Relaxed crystal structures

Li2WO3(TeO3) (R3), relaxed in r2SCAN:
{"group": "R3", "cell": {"a": 5.147, "c": 15.923}, "sites": [["Te", "3a", 0, 0, 0], ["W", "3a", 0, 0, 0.476], ["Li", "3a", 0, 0, 0.2327], ["Li", "3a", 0, 0, 0.7808], ["O", "9b", 0.0344, 0.347, 0.0532], ["O", "9b", 0.688, 0.9934, 0.5266]]}

Li2MoO3(TeO3) (R3), relaxed in r2SCAN:
{"group": "R3", "cell": {"a": 5.16, "c": 15.353}, "sites": [["Te", "3a", 0, 0, 0], ["Mo", "3a", 0, 0, 0.4832], ["Li", "3a", 0, 0, 0.2614], ["Li", "3a", 0, 0, 0.7748], ["O", "9b", 0.0361, 0.3517, 0.0524], ["O", "9b", 0.6945, 1.0051, 0.5325]]}

LiTeO3 (R3), relaxed in r2SCAN:
{"group": "R3", "cell": {"a": 5.179, "c": 14.809}, "sites": [["Te", "3a", 0, 0, 0], ["Te", "3a", 0, 0, 0.4834], ["Li", "3a", 0, 0, 0.2457], ["Li", "3a", 0, 0, 0.7954], ["O", "9b", 0.0407, 0.3574, 0.0631], ["O", "9b", 0.6762, 0.9808, 0.5454]]}

LiIn(TeO3)2 (P3), relaxed in r2SCAN:
{"group": "P3", "cell": {"a": 5.704, "c": 5.525}, "sites": [["In", "1a", 0, 0, 0], ["Li", "1a", 0, 0, 0.4927], ["Te", "1b", "1/3", "2/3", 0.9237], ["Te", "1c", "2/3", "1/3", 0.4088], ["O", "3d", 0.184, 0.3369, 0.7564], ["O", "3d", 0.8128, 0.667, 0.2505]]}

LiTlTeO3 (R3m), relaxed in r2SCAN:
{"group": "R3m", "cell": {"a": 6.066, "c": 10.325}, "sites": [["Li", "3a", 0, 0, 0], ["Tl", "3a", 0, 0, 0.3647], ["Te", "3a", 0, 0, 0.726], ["O", "9b", 0.1559, 0.8441, 0.639]]}

RbLiTeO3 (R3m), relaxed in r2SCAN:
{"group": "R3m", "cell": {"a": 6.108, "c": 10.641}, "sites": [["Rb", "3a", 0, 0, 0], ["Li", "3a", 0, 0, 0.3669], ["Te", "3a", 0, 0, 0.6337], ["O", "9b", 0.1777, 0.8223, 0.3828]]}

CsLiTeO3 (R3m), relaxed in BEEF-vdW:
{"group": "R3m", "cell": {"a": 6.137, "c": 13.841}, "sites": [["Cs", "3a", 0, 0, 0], ["Li", "3a", 0, 0, 0.2506], ["Te", "3a", 0, 0, 0.521], ["O", "9b", 0.1758, 0.8242, 0.2489]]}

CsLiTeO3 (R3m), relaxed in r2SCANh:
{"group": "R3m", "cell": {"a": 6.21, "c": 10.842}, "sites": [["Cs", "3a", 0, 0, 0], ["Li", "3a", 0, 0, 0.3708], ["Te", "3a", 0, 0, 0.6359], ["O", "9b", 0.1796, 0.8204, 0.3813]]}
